Relaxed structures from a DFT study of these cases:
- a Si vacancy near the interface of nitrided SiO2 on 4H-SiC(11-20)
- a Si vacancy with added 4 H near the interface of nitrided SiO2 on 4H-SiC(11-20)

They can include metastable forms and reference structures, such as a clean host or a free molecule. Learned potentials proposed many of the starting structures, and made any amorphous part.

A periodic cell (C68H5N12O60Si107, charge +1), relaxed in r2SCAN:
252
Lattice="10.6618 0 0 0 10.0772 0 0.2082 1.0451 27.3764" pbc="T T T"
Si 2.625 0.173 0.591
C 2.715 2.133 0.56
Si 0.941 2.884 0.63
Si 8.008 0.404 0.719
Si 9.942 5.388 0.676
Si 6.187 7.819 0.704
C 6.293 9.693 0.699
Si 6.259 2.857 0.777
Si 4.578 5.289 0.772
Si 0.926 7.845 0.768
N 7.844 2.154 0.911
N 0.866 4.646 0.856
N 6.202 4.609 0.898
N 4.614 7.041 0.909
N 10.001 7.139 0.902
N 0.996 9.607 0.853
C 0.033 2.131 2.134
C 8.925 4.671 2.125
C 3.608 9.663 2.129
Si 0.065 0.243 2.165
Si 5.365 0.268 2.193
C 5.338 2.15 2.244
Si 3.573 2.747 2.196
Si 8.903 2.781 2.17
C 3.573 4.645 2.219
Si 1.81 5.276 2.2
Si 7.155 5.288 2.192
C 1.863 7.157 2.224
C 7.193 7.175 2.152
Si 3.634 7.757 2.203
Si 8.968 7.803 2.174
C 8.952 9.704 2.157
Si 2.71 0.223 3.705
Si 8.059 0.253 3.726
C 2.685 2.122 3.728
Si 0.91 2.755 3.717
Si 9.812 5.285 3.72
Si 0.946 7.798 3.75
Si 6.286 7.802 3.724
C 0.929 9.69 3.742
C 6.276 9.694 3.728
C 8.055 2.155 3.751
Si 6.261 2.77 3.757
C 0.924 4.648 3.751
C 6.274 4.664 3.759
Si 4.483 5.277 3.756
C 4.505 7.178 3.768
C 9.82 7.186 3.75
Si 0.052 0.246 5.277
Si 5.383 0.244 5.264
C 0.042 2.138 5.28
C 5.372 2.138 5.29
Si 3.59 2.754 5.27
Si 8.93 2.764 5.284
C 3.593 4.644 5.292
C 8.928 4.655 5.276
Si 1.816 5.274 5.283
Si 7.152 5.285 5.285
C 1.827 7.173 5.294
C 7.163 7.18 5.276
Si 3.606 7.801 5.284
Si 8.935 7.806 5.271
C 3.603 9.689 5.266
C 8.936 9.693 5.278
C 2.71 2.138 6.825
C 8.039 2.141 6.829
Si 0.933 2.758 6.817
Si 6.259 2.763 6.82
C 0.932 4.652 6.832
C 6.264 4.652 6.828
Si 4.485 5.276 6.822
Si 9.817 5.274 6.813
C 4.486 7.174 6.827
C 9.817 7.182 6.832
Si 0.946 7.811 6.815
Si 6.253 7.804 6.794
C 0.94 9.691 6.831
C 6.267 9.69 6.812
Si 2.719 10.322 6.812
Si 8.04 10.331 6.803
C 7.131 7.17 8.342
Si 8.84 7.843 8.288
Si 5.384 10.324 8.348
C 5.377 2.14 8.36
C 10.709 2.13 8.367
Si 8.928 2.748 8.367
Si 3.601 2.76 8.365
C 8.928 4.641 8.364
C 3.602 4.651 8.368
Si 1.829 5.27 8.365
Si 7.149 5.271 8.359
C 1.832 7.18 8.373
Si 3.621 7.804 8.365
C 3.606 9.691 8.363
C 8.932 9.696 8.361
Si 10.719 10.317 8.368
H 10.432 7.04 8.917
C 2.715 2.138 9.92
C 8.041 2.135 9.917
Si 0.934 2.743 9.912
Si 6.261 2.761 9.896
C 0.936 4.638 9.909
C 6.27 4.651 9.903
Si 9.806 5.19 9.924
Si 4.495 5.278 9.903
C 9.849 7.122 9.856
C 4.507 7.178 9.911
Si 6.276 7.805 9.888
C 0.951 9.695 9.935
C 6.275 9.689 9.883
Si 2.74 10.326 9.916
Si 8.046 10.325 9.903
Si 1.073 7.846 9.952
C 5.385 2.147 11.43
C 3.622 4.655 11.442
Si 1.839 5.254 11.444
Si 7.148 5.277 11.443
C 1.874 7.167 11.448
C 7.201 7.179 11.4
Si 8.966 7.821 11.442
C 8.951 9.689 11.434
Si 5.403 10.325 11.422
C 10.707 2.127 11.453
Si 8.918 2.73 11.476
Si 3.596 2.763 11.468
C 8.918 4.625 11.464
Si 3.656 7.801 11.468
C 3.617 9.696 11.464
Si 10.727 10.315 11.496
C 9.9 7.166 12.934
C 2.672 2.143 13.049
C 8.024 2.118 13.049
Si 0.897 2.718 13.027
Si 6.254 2.766 12.989
C 0.937 4.623 12.986
C 6.272 4.658 13.021
Si 4.488 5.284 13.008
Si 9.85 5.274 12.97
C 4.57 7.168 13.021
Si 1.009 7.791 12.998
Si 6.334 7.797 12.981
C 6.301 9.688 12.955
Si 2.716 10.337 13.021
Si 8.074 10.294 13.023
C 0.959 9.676 13.089
N 10.579 2.001 14.334
N 5.231 2.137 14.263
N 3.499 4.622 14.318
N 2.027 7.101 14.25
N 7.338 7.133 14.27
N 9.021 9.573 14.346
Si 1.892 5.365 14.428
Si 8.944 7.815 14.437
Si 5.359 10.451 14.387
Si 3.651 2.869 14.487
Si 7.246 5.374 14.477
Si 3.605 7.818 14.496
C 3.66 9.683 14.492
Si 8.996 2.762 14.552
C 9.004 4.666 14.552
Si 10.608 10.327 14.585
H 3.154 10.036 15.401
O 6.369 10.104 15.584
O 0.925 5.144 15.736
O 9.672 7.107 15.726
H 8.411 2.267 15.815
O 6.459 4.928 15.811
Si 9.987 5.494 15.93
O 4.202 7.307 15.91
O 3.148 2.515 16.006
O 0.448 9.884 16.088
O 4.157 4.673 17.129
Si 5.74 5.04 17.242
Si 6.406 10.008 17.173
Si 3.337 3.314 17.431
O 9.531 5.061 17.413
Si 4.645 7.587 17.443
O 5.142 9.113 17.618
O 7.786 9.328 17.593
Si 0.538 9.964 17.731
O 6.414 1.408 17.768
O 5.848 6.556 17.775
O 0.388 1.44 18.116
O 1.898 3.571 18.085
O 6.414 3.986 18.252
O 1.965 9.432 18.269
O 4.224 2.494 18.518
O 3.423 7.327 18.46
O 10.086 9.133 18.577
Si 5.834 2.553 18.724
Si 0.938 2.653 19.016
Si 9.866 5.017 19
Si 8.532 9.27 19.022
O 0.428 6.037 19.318
Si 2.748 8.5 19.348
O 10.311 3.527 19.438
O 7.885 8.01 19.796
O 8.608 5.481 19.915
O 8.269 10.578 19.949
O 3.955 9.296 20.063
O 6.312 2.315 20.229
O 1.805 2.141 20.273
O 1.783 7.903 20.502
Si 0.657 6.781 20.746
Si 8.426 6.856 20.779
Si 7.211 1.191 20.974
O 9.896 7.396 21.234
Si 4.562 9.769 21.48
O 6.148 10.134 21.464
Si 2.347 1.821 21.748
O 3.744 1.032 21.833
O 1.035 5.702 21.899
O 7.457 6.621 22.04
O 8.059 1.951 22.129
O 1.174 0.957 22.471
O 4.296 8.579 22.542
O 2.639 3.157 22.62
O 9.683 4.107 22.642
O 7.001 4.21 22.941
Si 8.327 3.271 23.04
Si 0.18 5.147 23.163
Si 6.833 5.786 23.296
O 5.298 6.298 23.561
Si 4.936 7.875 23.843
O 10.175 6.358 23.973
O 6.389 8.528 24.056
Si 1.02 10.833 24.067
Si 2.311 3.383 24.188
O 1.202 4.537 24.248
O 10.132 10.71 24.439
O 1.906 9.576 24.526
O 8.587 2.786 24.572
O 7.683 5.977 24.673
O 1.647 2.049 24.819
O 7.557 10.521 25.023
O 3.599 3.738 25.083
Si 9.091 6.654 25.111
O 4.01 8.216 25.143
O 8.884 8.255 25.052
Si 8.894 1.33 25.191
Si 7.429 8.931 25.194
Si 2.849 9.166 25.768
Si 4.038 3.993 26.61
O 9.529 6.12 26.581
O 6.902 8.396 26.623
O 3.388 10.487 26.617
O 9.17 1.319 26.782
O 5.589 3.475 26.83
H 0.399 3.617 26.777
O 4.103 5.621 26.844
O 1.887 8.365 26.801
H 5.964 11.084 27.183

A periodic cell (C68H5N12O60Si107, net moment 1 μB), relaxed in r2SCAN:
252
Lattice="10.6618 0 0 0 10.0772 0 0.2082 1.0451 27.3764" pbc="T T T"
Si 2.631 0.177 0.592
C 2.72 2.138 0.556
Si 0.944 2.888 0.631
Si 8.012 0.407 0.722
Si 9.947 5.392 0.677
Si 6.193 7.823 0.704
C 6.299 9.696 0.695
Si 6.264 2.86 0.776
N 0.872 4.65 0.848
Si 4.583 5.293 0.771
Si 0.931 7.848 0.766
N 1.001 9.612 0.845
N 7.849 2.157 0.902
N 6.208 4.613 0.891
N 4.619 7.045 0.9
N 10.005 7.143 0.894
C 0.037 2.135 2.127
C 8.929 4.674 2.119
C 7.2 7.178 2.145
C 3.615 9.667 2.121
Si 0.071 0.246 2.165
Si 5.372 0.271 2.193
C 5.343 2.154 2.239
Si 3.578 2.752 2.196
Si 8.907 2.784 2.17
C 3.578 4.649 2.213
Si 1.815 5.28 2.198
Si 7.16 5.291 2.191
C 1.87 7.161 2.215
Si 3.641 7.76 2.201
Si 8.975 7.806 2.175
C 8.959 9.707 2.151
Si 2.716 0.227 3.704
Si 8.066 0.254 3.728
C 2.69 2.126 3.721
C 8.06 2.157 3.744
Si 0.915 2.759 3.717
C 0.929 4.652 3.744
Si 9.816 5.289 3.721
C 9.827 7.19 3.743
Si 0.953 7.801 3.748
Si 6.294 7.806 3.725
C 0.935 9.695 3.735
C 6.283 9.698 3.722
Si 6.266 2.774 3.757
C 6.279 4.668 3.753
Si 4.488 5.283 3.756
C 4.511 7.184 3.759
Si 0.06 0.247 5.278
Si 5.391 0.247 5.266
C 0.048 2.141 5.272
C 5.376 2.142 5.283
Si 3.595 2.761 5.27
Si 8.935 2.766 5.283
C 3.597 4.651 5.285
C 8.933 4.656 5.269
Si 1.819 5.282 5.282
Si 7.158 5.29 5.284
C 1.831 7.18 5.284
C 7.175 7.184 5.265
Si 3.612 7.806 5.284
Si 8.947 7.805 5.278
C 3.61 9.695 5.256
C 8.946 9.693 5.271
C 2.714 2.148 6.818
C 8.043 2.134 6.819
Si 0.937 2.766 6.814
Si 6.267 2.767 6.817
C 0.936 4.655 6.823
C 6.264 4.654 6.818
Si 4.489 5.29 6.819
Si 9.821 5.28 6.816
C 4.506 7.184 6.81
C 9.828 7.178 6.825
Si 0.943 7.809 6.817
Si 6.267 7.807 6.793
C 0.949 9.696 6.826
C 6.279 9.694 6.803
Si 2.728 10.333 6.807
Si 8.054 10.322 6.808
C 8.916 4.625 8.342
C 1.874 7.172 8.308
C 7.131 7.177 8.326
Si 8.885 7.8 8.322
C 3.631 9.72 8.339
Si 5.401 10.337 8.341
C 10.711 2.141 8.356
C 5.386 2.151 8.354
Si 8.928 2.748 8.358
Si 3.608 2.776 8.363
C 3.602 4.662 8.361
Si 1.822 5.286 8.361
Si 7.147 5.281 8.351
Si 3.65 7.828 8.361
C 8.941 9.686 8.355
Si 10.716 10.326 8.365
H 10.634 7.365 9.83
C 8.045 2.133 9.911
C 2.724 2.166 9.914
Si 0.931 2.765 9.904
Si 6.271 2.769 9.892
C 0.914 4.671 9.898
C 6.272 4.655 9.899
Si 9.762 5.222 9.9
Si 4.5 5.287 9.898
C 9.588 7.084 9.885
C 4.527 7.178 9.907
Si 6.286 7.805 9.887
Si 1.577 8.042 9.895
C 6.281 9.695 9.881
C 0.954 9.766 9.924
Si 2.764 10.342 9.91
Si 8.058 10.318 9.9
C 10.703 2.138 11.447
C 5.39 2.16 11.427
C 3.618 4.67 11.439
Si 1.829 5.275 11.43
Si 7.137 5.287 11.447
C 7.147 7.186 11.438
C 8.941 9.692 11.446
Si 5.414 10.338 11.423
Si 8.913 2.736 11.473
Si 3.599 2.781 11.46
C 8.903 4.62 11.463
C 1.893 7.171 11.466
Si 3.671 7.824 11.461
Si 8.918 7.804 11.456
C 3.634 9.726 11.477
Si 10.716 10.319 11.484
C 2.667 2.158 13.043
Si 0.891 2.73 13.015
Si 6.251 2.776 12.989
C 0.929 4.634 12.979
C 6.26 4.665 13.027
Si 4.479 5.302 13.007
Si 9.84 5.283 12.958
C 4.561 7.182 13.044
C 9.888 7.173 12.953
Si 0.995 7.8 12.981
Si 6.313 7.805 12.999
C 6.299 9.698 12.964
Si 8.073 10.3 13.023
Si 2.715 10.352 13.015
C 8.018 2.123 13.053
C 0.956 9.686 13.079
N 10.578 2.01 14.33
N 5.222 2.149 14.264
N 3.488 4.635 14.319
N 2.005 7.116 14.254
N 7.331 7.143 14.288
Si 1.879 5.379 14.417
Si 8.943 7.819 14.444
N 9.018 9.581 14.356
Si 5.347 10.463 14.38
Si 8.993 2.768 14.545
Si 3.641 2.883 14.475
C 8.997 4.671 14.55
Si 7.241 5.383 14.472
Si 3.583 7.83 14.495
C 3.648 9.696 14.497
Si 10.604 10.335 14.569
H 3.141 10.053 15.403
O 6.349 10.121 15.591
O 0.918 5.149 15.735
H 8.417 2.275 15.816
O 6.461 4.932 15.815
O 9.655 7.112 15.751
Si 9.98 5.499 15.921
O 4.171 7.326 15.924
O 3.142 2.528 16.003
O 0.448 9.9 16.085
O 4.154 4.686 17.136
Si 5.738 5.052 17.237
Si 6.397 10.018 17.172
Si 3.334 3.325 17.42
O 9.536 5.054 17.413
Si 4.638 7.599 17.444
O 5.14 9.122 17.637
O 7.779 9.337 17.591
Si 0.534 9.974 17.719
O 6.417 1.414 17.785
O 5.842 6.568 17.774
O 0.39 1.447 18.126
O 1.9 3.582 18.089
O 6.406 4.002 18.259
O 1.959 9.436 18.266
O 4.22 2.503 18.512
O 3.43 7.337 18.484
O 10.083 9.146 18.575
Si 5.829 2.566 18.722
Si 0.944 2.662 19.017
Si 9.872 5.022 18.994
Si 8.529 9.281 19.015
O 0.43 6.048 19.316
Si 2.743 8.515 19.349
O 10.322 3.538 19.452
O 7.888 8.021 19.796
O 8.615 5.489 19.913
O 8.266 10.587 19.948
O 3.936 9.331 20.068
O 6.303 2.329 20.232
O 1.817 2.148 20.273
O 1.78 7.918 20.507
Si 0.657 6.791 20.743
Si 8.429 6.864 20.773
Si 7.207 1.204 20.968
O 9.896 7.403 21.236
Si 4.559 9.784 21.483
O 6.145 10.147 21.462
Si 2.35 1.833 21.751
O 3.748 1.046 21.858
O 1.037 5.712 21.897
O 7.458 6.628 22.033
O 8.058 1.961 22.123
O 1.174 0.97 22.468
O 4.3 8.583 22.534
O 2.636 3.173 22.62
O 9.685 4.115 22.641
O 7.004 4.219 22.938
Si 8.328 3.279 23.037
Si 0.181 5.157 23.161
Si 6.836 5.796 23.292
O 5.3 6.305 23.555
Si 4.938 7.883 23.839
O 10.175 6.368 23.967
O 6.392 8.535 24.05
Si 1.021 10.843 24.065
Si 2.312 3.395 24.191
O 1.202 4.55 24.248
O 10.133 10.719 24.433
O 1.911 9.588 24.518
O 8.588 2.793 24.567
O 7.687 5.986 24.668
O 1.645 2.061 24.815
O 8.885 8.264 25.043
O 7.558 10.529 25.008
O 3.602 3.747 25.081
Si 9.095 6.664 25.111
O 4.008 8.224 25.133
Si 8.895 1.336 25.189
Si 7.429 8.94 25.191
Si 2.85 9.175 25.766
Si 4.042 3.998 26.612
O 9.534 6.128 26.575
O 6.903 8.404 26.616
O 3.392 10.496 26.608
O 9.169 1.319 26.776
O 5.594 3.48 26.823
H 0.408 3.622 26.773
O 4.11 5.627 26.837
O 1.885 8.373 26.79
H 5.969 11.088 27.18

A periodic cell (C68H5N12O60Si107, charge -1), relaxed in r2SCAN:
252
Lattice="10.6618 0 0 0 10.0772 0 0.2082 1.0451 27.3764" pbc="T T T"
Si 2.634 0.172 0.601
C 2.722 2.134 0.56
Si 0.946 2.885 0.639
Si 8.013 0.403 0.73
Si 9.951 5.389 0.685
Si 6.194 7.818 0.714
C 6.301 9.692 0.698
Si 6.265 2.856 0.783
N 0.876 4.648 0.849
Si 4.585 5.289 0.78
Si 0.934 7.843 0.775
N 1.003 9.608 0.838
N 7.852 2.154 0.9
N 6.21 4.609 0.892
N 4.619 7.042 0.901
N 10.007 7.14 0.888
C 0.04 2.131 2.127
C 8.932 4.67 2.118
C 7.203 7.174 2.147
C 3.617 9.662 2.123
Si 0.075 0.24 2.168
Si 5.374 0.265 2.201
C 5.345 2.149 2.241
Si 3.581 2.748 2.207
Si 8.91 2.779 2.175
C 3.581 4.645 2.218
Si 1.817 5.278 2.208
Si 7.162 5.287 2.198
C 1.871 7.158 2.218
Si 3.642 7.755 2.211
Si 8.979 7.801 2.179
C 8.961 9.703 2.151
Si 2.716 0.221 3.713
Si 8.07 0.248 3.736
C 2.692 2.122 3.725
C 8.061 2.15 3.742
Si 0.917 2.759 3.726
C 0.934 4.651 3.746
Si 9.821 5.287 3.728
C 9.828 7.187 3.739
Si 6.293 7.801 3.735
C 0.936 9.69 3.726
C 6.286 9.693 3.722
Si 6.27 2.77 3.764
C 6.283 4.664 3.755
Si 4.492 5.28 3.766
C 4.512 7.179 3.763
Si 0.958 7.796 3.769
Si 0.065 0.25 5.274
Si 5.393 0.24 5.271
C 0.047 2.141 5.268
C 5.381 2.138 5.285
Si 3.6 2.758 5.279
Si 8.937 2.763 5.285
C 3.603 4.647 5.289
C 8.935 4.645 5.264
Si 1.822 5.288 5.294
Si 7.165 5.286 5.29
C 1.831 7.18 5.302
C 7.171 7.18 5.268
Si 3.608 7.798 5.298
Si 8.947 7.797 5.282
C 3.619 9.689 5.256
C 8.945 9.691 5.275
C 2.724 2.14 6.82
C 8.047 2.145 6.82
Si 0.936 2.748 6.827
Si 6.274 2.767 6.824
C 0.941 4.639 6.823
C 6.276 4.654 6.825
Si 4.499 5.282 6.828
Si 9.827 5.275 6.812
C 9.815 7.146 6.785
C 4.512 7.177 6.824
Si 6.29 7.8 6.82
C 0.972 9.722 6.779
C 6.271 9.69 6.805
Si 2.727 10.326 6.806
Si 8.045 10.329 6.819
Si 0.915 7.829 6.886
C 7.19 7.184 8.347
Si 5.388 10.319 8.349
C 5.388 2.137 8.355
C 10.715 2.108 8.358
Si 8.949 2.748 8.367
Si 3.612 2.76 8.364
C 3.616 4.64 8.362
C 8.94 4.64 8.357
Si 1.839 5.272 8.359
Si 7.173 5.295 8.359
C 1.883 7.142 8.354
Si 3.623 7.795 8.364
Si 9.016 7.827 8.356
H 0.066 8.456 8.364
C 3.609 9.691 8.358
C 8.895 9.721 8.357
Si 10.721 10.23 8.37
Si 0.92 7.824 9.828
C 2.72 2.141 9.911
C 8.043 2.142 9.916
Si 0.929 2.744 9.892
Si 6.271 2.768 9.89
C 0.939 4.635 9.895
C 6.276 4.655 9.897
Si 4.502 5.285 9.894
Si 9.821 5.267 9.903
C 9.819 7.138 9.925
C 4.519 7.181 9.906
Si 6.298 7.801 9.877
C 6.274 9.69 9.886
Si 2.728 10.324 9.916
Si 8.047 10.327 9.898
C 0.972 9.717 9.968
C 10.702 2.135 11.447
C 5.384 2.15 11.425
Si 3.594 2.771 11.45
C 3.619 4.662 11.434
Si 1.83 5.281 11.417
Si 7.153 5.288 11.435
C 1.84 7.183 11.398
C 7.175 7.184 11.422
Si 3.62 7.8 11.438
Si 8.963 7.794 11.428
C 8.942 9.692 11.443
Si 5.399 10.322 11.413
Si 8.919 2.747 11.464
C 8.921 4.633 11.454
C 3.618 9.698 11.461
Si 10.723 10.317 11.481
C 2.665 2.146 13.038
C 8.018 2.124 13.047
Si 0.89 2.727 13.006
Si 6.251 2.772 12.978
C 0.931 4.63 12.975
C 6.264 4.662 13.018
Si 4.479 5.293 12.992
Si 9.844 5.285 12.954
C 4.551 7.174 13.015
C 9.888 7.172 12.967
Si 0.998 7.789 12.956
Si 6.316 7.798 12.971
C 6.295 9.693 12.956
Si 2.705 10.337 13.001
Si 8.073 10.297 13.008
C 0.951 9.678 13.089
N 2.011 7.109 14.241
N 10.577 2.007 14.331
N 5.223 2.145 14.261
N 3.491 4.628 14.315
N 7.321 7.141 14.281
Si 1.88 5.375 14.403
Si 8.938 7.818 14.437
N 9.009 9.581 14.357
Si 5.346 10.458 14.366
Si 8.991 2.764 14.536
Si 3.64 2.876 14.46
C 8.996 4.668 14.547
Si 7.24 5.382 14.459
Si 3.586 7.822 14.47
C 3.651 9.688 14.484
Si 10.6 10.33 14.561
H 3.14 10.044 15.388
O 6.344 10.122 15.587
O 0.918 5.158 15.73
H 8.416 2.275 15.809
O 6.462 4.933 15.812
O 9.636 7.111 15.759
Si 9.977 5.5 15.908
O 4.179 7.321 15.906
O 3.142 2.523 15.996
O 0.438 9.903 16.091
O 4.15 4.685 17.135
Si 5.734 5.052 17.225
Si 6.391 10.016 17.163
Si 3.33 3.321 17.407
O 9.541 5.05 17.409
Si 4.633 7.596 17.425
O 5.135 9.119 17.633
O 7.77 9.335 17.594
Si 0.526 9.978 17.717
O 6.411 1.408 17.788
O 5.832 6.565 17.775
O 0.376 1.447 18.14
O 1.897 3.577 18.085
O 6.4 4.001 18.254
O 1.952 9.451 18.28
O 4.214 2.503 18.508
O 3.417 7.34 18.463
O 10.079 9.146 18.58
Si 5.822 2.567 18.715
Si 0.941 2.665 19.017
Si 9.873 5.026 18.984
Si 8.524 9.284 19.012
O 0.432 6.052 19.313
Si 2.743 8.514 19.341
O 10.324 3.546 19.458
O 7.885 8.028 19.804
O 8.618 5.496 19.907
O 8.263 10.592 19.945
O 3.944 9.315 20.065
O 6.296 2.332 20.228
O 1.811 2.159 20.28
O 1.787 7.913 20.505
Si 0.659 6.791 20.739
Si 8.432 6.867 20.771
Si 7.202 1.209 20.962
O 9.9 7.406 21.233
Si 4.56 9.781 21.478
O 6.145 10.15 21.461
O 3.745 1.042 21.843
Si 2.349 1.835 21.752
O 1.036 5.712 21.894
O 7.464 6.627 22.033
O 8.054 1.966 22.117
O 1.176 0.97 22.473
O 4.303 8.585 22.535
O 2.645 3.168 22.628
O 9.684 4.116 22.64
O 7.004 4.221 22.937
Si 8.328 3.279 23.037
Si 0.181 5.158 23.16
Si 6.84 5.798 23.294
O 5.303 6.307 23.552
Si 4.94 7.885 23.843
O 10.174 6.37 23.965
O 6.395 8.532 24.051
Si 1.023 10.842 24.071
Si 2.316 3.395 24.198
O 1.204 4.55 24.242
O 10.133 10.721 24.431
O 1.913 9.588 24.521
O 8.588 2.79 24.564
O 7.691 5.985 24.668
O 1.644 2.062 24.817
O 8.885 8.263 25.042
O 7.559 10.527 25
O 3.603 3.749 25.087
Si 9.099 6.664 25.118
O 4.007 8.224 25.131
Si 8.894 1.335 25.193
Si 7.43 8.939 25.197
Si 2.851 9.175 25.775
Si 4.043 3.996 26.625
O 9.543 6.125 26.573
O 6.901 8.404 26.617
O 3.396 10.497 26.607
O 9.166 1.316 26.775
O 5.596 3.478 26.824
H 0.417 3.623 26.775
O 4.113 5.625 26.84
O 1.887 8.369 26.791
H 5.968 11.084 27.185
